Relaxed crystal structures

Ga10Si2O19 (Pm), relaxed in r2SCAN:
{"group": "Pm", "cell": {"a": 7.652, "b": 2.984, "c": 16.751, "beta": 90.72}, "sites": [["Ga", "1a", 0, 0, 0], ["Ga", "1a", -0.0036, 0, 0.4781], ["Ga", "1a", 0.0976, 0, 0.2976], ["Ga", "1a", 0.1902, 0, 0.7303], ["Ga", "1a", 0.5837, 0, 0.0242], ["Ga", "1a", 0.6949, 0, 0.32], ["Ga", "1b", 0.3183, 0.5, 0.8969], ["Ga", "1b", 0.367, 0.5, 0.4163], ["Ga", "1b", 0.8431, 0.5, 0.1608], ["Ga", "1b", 0.8467, 0.5, 0.641], ["Si", "1a", 0.4842, 0, 0.585], ["Si", "1a", 0.6917, 0, 0.8524], ["O", "1a", 0.1779, 0, 0.9294], ["O", "1a", 0.2316, 0, 0.4616], ["O", "1a", 0.3294, 0, 0.6451], ["O", "1a", 0.4811, 0, 0.8603], ["O", "1a", 0.5188, 0, 0.3922], ["O", "1a", 0.6772, 0, 0.629], ["O", "1a", 0.708, 0, 0.1147], ["O", "1a", 0.7743, 0, 0.9437], ["O", "1a", 0.9139, 0, 0.3739], ["O", "1a", 0.9695, 0, 0.6848], ["O", "1a", 0.9799, 0, 0.2036], ["O", "1b", 0.2151, 0.5, 0.7905], ["O", "1b", 0.2302, 0.5, 0.3165], ["O", "1b", 0.4585, 0.5, 0.9995], ["O", "1b", 0.4867, 0.5, 0.5365], ["O", "1b", 0.6934, 0.5, 0.2583], ["O", "1b", 0.7451, 0.5, 0.8126], ["O", "1b", 0.9241, 0.5, 0.533], ["O", "1b", 0.9906, 0.5, 0.0597]]}

Al10Ge2O19 (Pm), relaxed in r2SCAN:
{"group": "Pm", "cell": {"a": 7.537, "b": 2.941, "c": 16.005, "beta": 90.68}, "sites": [["Al", "1a", 0, 0, 0], ["Al", "1a", 0.0024, 0, 0.4733], ["Al", "1a", 0.0903, 0, 0.2949], ["Al", "1a", 0.1949, 0, 0.7346], ["Al", "1a", 0.5926, 0, 0.0169], ["Al", "1a", 0.6976, 0, 0.3131], ["Al", "1b", 0.3147, 0.5, 0.8985], ["Al", "1b", 0.3647, 0.5, 0.4055], ["Al", "1b", 0.8437, 0.5, 0.1568], ["Al", "1b", 0.8705, 0.5, 0.6378], ["Ge", "1a", 0.4951, 0, 0.5791], ["Ge", "1a", 0.6939, 0, 0.8364], ["O", "1a", 0.1853, 0, 0.9355], ["O", "1a", 0.2298, 0, 0.4528], ["O", "1a", 0.3528, 0, 0.6584], ["O", "1a", 0.4676, 0, 0.8536], ["O", "1a", 0.5091, 0, 0.3761], ["O", "1a", 0.7083, 0, 0.6234], ["O", "1a", 0.7133, 0, 0.1075], ["O", "1a", 0.784, 0, 0.9392], ["O", "1a", 0.9082, 0, 0.3711], ["O", "1a", 0.9943, 0, 0.6784], ["O", "1a", 0.9748, 0, 0.2012], ["O", "1b", 0.2025, 0.5, 0.7939], ["O", "1b", 0.2135, 0.5, 0.3114], ["O", "1b", 0.4764, 0.5, 0.9928], ["O", "1b", 0.4918, 0.5, 0.5173], ["O", "1b", 0.7006, 0.5, 0.2543], ["O", "1b", 0.759, 0.5, 0.7834], ["O", "1b", 0.9436, 0.5, 0.5283], ["O", "1b", 0.9888, 0.5, 0.0559]]}

Al10Ge2O19 (P1), relaxed in r2SCAN:
{"group": "P1", "cell": {"a": 7.528, "b": 2.94, "c": 16.006, "alpha": 89.96, "beta": 90.65, "gamma": 90.03}, "sites": [["Al", "1a", 0, 0, 0], ["Al", "1a", 0.0008, -0.0056, 0.4734], ["Al", "1a", 0.0895, -0.0015, 0.295], ["Al", "1a", 0.1948, 0.0027, 0.734], ["Al", "1a", 0.5922, -0.0003, 0.0168], ["Al", "1a", 0.6965, -0.0013, 0.3131], ["Al", "1a", 0.3145, 0.5013, 0.8981], ["Al", "1a", 0.3638, 0.499, 0.4059], ["Al", "1a", 0.8433, 0.4994, 0.1568], ["Al", "1a", 0.869, 0.4913, 0.638], ["Ge", "1a", 0.4932, -0.002, 0.5793], ["Ge", "1a", 0.6944, -0.0029, 0.8363], ["O", "1a", 0.185, 0.0012, 0.9352], ["O", "1a", 0.2286, -0.0027, 0.4534], ["O", "1a", 0.3513, 0.08, 0.6578], ["O", "1a", 0.4677, -0.0005, 0.8532], ["O", "1a", 0.508, -0.0003, 0.3762], ["O", "1a", 0.7062, -0.0107, 0.6243], ["O", "1a", 0.7128, -0.0005, 0.1075], ["O", "1a", 0.7839, -0.0012, 0.9393], ["O", "1a", 0.9071, -0.0029, 0.3711], ["O", "1a", 0.9938, -0.009, 0.678], ["O", "1a", 0.9744, -0.0007, 0.2012], ["O", "1a", 0.2022, 0.5034, 0.7935], ["O", "1a", 0.2126, 0.4986, 0.3118], ["O", "1a", 0.4761, 0.4997, 0.9925], ["O", "1a", 0.4919, 0.5, 0.5172], ["O", "1a", 0.6997, 0.4989, 0.2542], ["O", "1a", 0.7601, 0.4972, 0.7834], ["O", "1a", 0.9411, 0.4938, 0.5284], ["O", "1a", 0.9889, 0.4998, 0.0559]]}

In10Si2O19 (Pm), relaxed in r2SCAN:
{"group": "Pm", "cell": {"a": 7.955, "b": 3.488, "c": 16.148, "beta": 90.38}, "sites": [["In", "1a", 0, 0, 0], ["In", "1a", -0.0138, 0, 0.5334], ["In", "1a", 0.154, 0, 0.3259], ["In", "1a", 0.0919, 0, 0.7598], ["In", "1a", 0.5848, 0, 0.0067], ["In", "1a", 0.7493, 0, 0.3243], ["In", "1b", 0.3319, 0.5, 0.8864], ["In", "1b", 0.4332, 0.5, 0.4389], ["In", "1b", 0.8787, 0.5, 0.1626], ["In", "1b", 0.678, 0.5, 0.6676], ["Si", "1a", 0.3527, 0, 0.5887], ["Si", "1a", 0.6899, 0, 0.8269], ["O", "1a", 0.1622, 0, 0.9009], ["O", "1a", 0.2709, 0, 0.487], ["O", "1a", 0.1659, 0, 0.6325], ["O", "1a", 0.4916, 0, 0.8672], ["O", "1a", 0.5764, 0, 0.4189], ["O", "1a", 0.5279, 0, 0.6527], ["O", "1a", 0.7769, 0, 0.0923], ["O", "1a", 0.7925, 0, 0.9161], ["O", "1a", 0.9536, 0, 0.4071], ["O", "1a", 0.8291, 0, 0.742], ["O", "1a", 0.9797, 0, 0.2307], ["O", "1b", 0.2209, 0.5, 0.7691], ["O", "1b", 0.2868, 0.5, 0.3295], ["O", "1b", 0.4509, 0.5, 1.0071], ["O", "1b", 0.4044, 0.5, 0.572], ["O", "1b", 0.7, 0.5, 0.2605], ["O", "1b", 0.6587, 0.5, 0.8018], ["O", "1b", 0.8609, 0.5, 0.5741], ["O", "1b", 1.0514, 0.5, 0.0622]]}

Ga10Ge2O19 (Pm), relaxed in r2SCAN:
{"group": "Pm", "cell": {"a": 7.752, "b": 3.036, "c": 16.576, "beta": 90.5}, "sites": [["Ga", "1a", 0, 0, 0], ["Ga", "1a", -0.005, 0, 0.4808], ["Ga", "1a", 0.0865, 0, 0.298], ["Ga", "1a", 0.1851, 0, 0.7323], ["Ga", "1a", 0.5877, 0, 0.021], ["Ga", "1a", 0.6918, 0, 0.3192], ["Ga", "1b", 0.3168, 0.5, 0.8973], ["Ga", "1b", 0.3588, 0.5, 0.4115], ["Ga", "1b", 0.8403, 0.5, 0.16], ["Ga", "1b", 0.8464, 0.5, 0.6456], ["Ge", "1a", 0.4815, 0, 0.5806], ["Ge", "1a", 0.6928, 0, 0.842], ["O", "1a", 0.1831, 0, 0.9322], ["O", "1a", 0.2268, 0, 0.46], ["O", "1a", 0.3103, 0, 0.6418], ["O", "1a", 0.4708, 0, 0.8549], ["O", "1a", 0.5037, 0, 0.3839], ["O", "1a", 0.6793, 0, 0.6337], ["O", "1a", 0.7083, 0, 0.1128], ["O", "1a", 0.7791, 0, 0.9412], ["O", "1a", 0.9059, 0, 0.376], ["O", "1a", 0.9679, 0, 0.6871], ["O", "1a", 0.9736, 0, 0.2023], ["O", "1b", 0.2073, 0.5, 0.7919], ["O", "1b", 0.2146, 0.5, 0.3148], ["O", "1b", 0.4675, 0.5, 0.9957], ["O", "1b", 0.4942, 0.5, 0.5235], ["O", "1b", 0.6956, 0.5, 0.2582], ["O", "1b", 0.7537, 0.5, 0.7934], ["O", "1b", 0.9252, 0.5, 0.5355], ["O", "1b", 0.987, 0.5, 0.0582]]}

Ga10Ge2O19 (P1), relaxed in r2SCAN:
{"group": "P1", "cell": {"a": 7.736, "b": 3.032, "c": 16.598, "alpha": 90.16, "beta": 90.53, "gamma": 89.87}, "sites": [["Ga", "1a", 0, 0, 0], ["Ga", "1a", -0.0078, -0.0041, 0.4796], ["Ga", "1a", 0.0864, 0.0044, 0.2977], ["Ga", "1a", 0.1891, -0.0081, 0.7324], ["Ga", "1a", 0.5882, -0.0001, 0.0204], ["Ga", "1a", 0.6895, 0.0053, 0.3189], ["Ga", "1a", 0.3163, 0.4994, 0.8971], ["Ga", "1a", 0.3582, 0.5076, 0.4132], ["Ga", "1a", 0.8392, 0.5028, 0.1599], ["Ga", "1a", 0.8493, 0.4892, 0.6443], ["Ge", "1a", 0.4812, 0.0133, 0.583], ["Ge", "1a", 0.6935, -0.0044, 0.8414], ["O", "1a", 0.1841, 0.0006, 0.933], ["O", "1a", 0.2259, 0.0048, 0.462], ["O", "1a", 0.3256, 0.1526, 0.6496], ["O", "1a", 0.4708, -0.0029, 0.8537], ["O", "1a", 0.5033, 0.008, 0.385], ["O", "1a", 0.6824, -0.0061, 0.6337], ["O", "1a", 0.7071, 0.0024, 0.1127], ["O", "1a", 0.7793, -0.0023, 0.9407], ["O", "1a", 0.9048, 0.0019, 0.375], ["O", "1a", 0.9753, -0.014, 0.6832], ["O", "1a", 0.9732, 0.003, 0.2022], ["O", "1a", 0.2017, 0.4974, 0.7932], ["O", "1a", 0.2144, 0.5039, 0.316], ["O", "1a", 0.4681, 0.5002, 0.995], ["O", "1a", 0.492, 0.5153, 0.5252], ["O", "1a", 0.6932, 0.5044, 0.2578], ["O", "1a", 0.7561, 0.4945, 0.7929], ["O", "1a", 0.9219, 0.4966, 0.5338], ["O", "1a", 0.986, 0.5009, 0.0583]]}
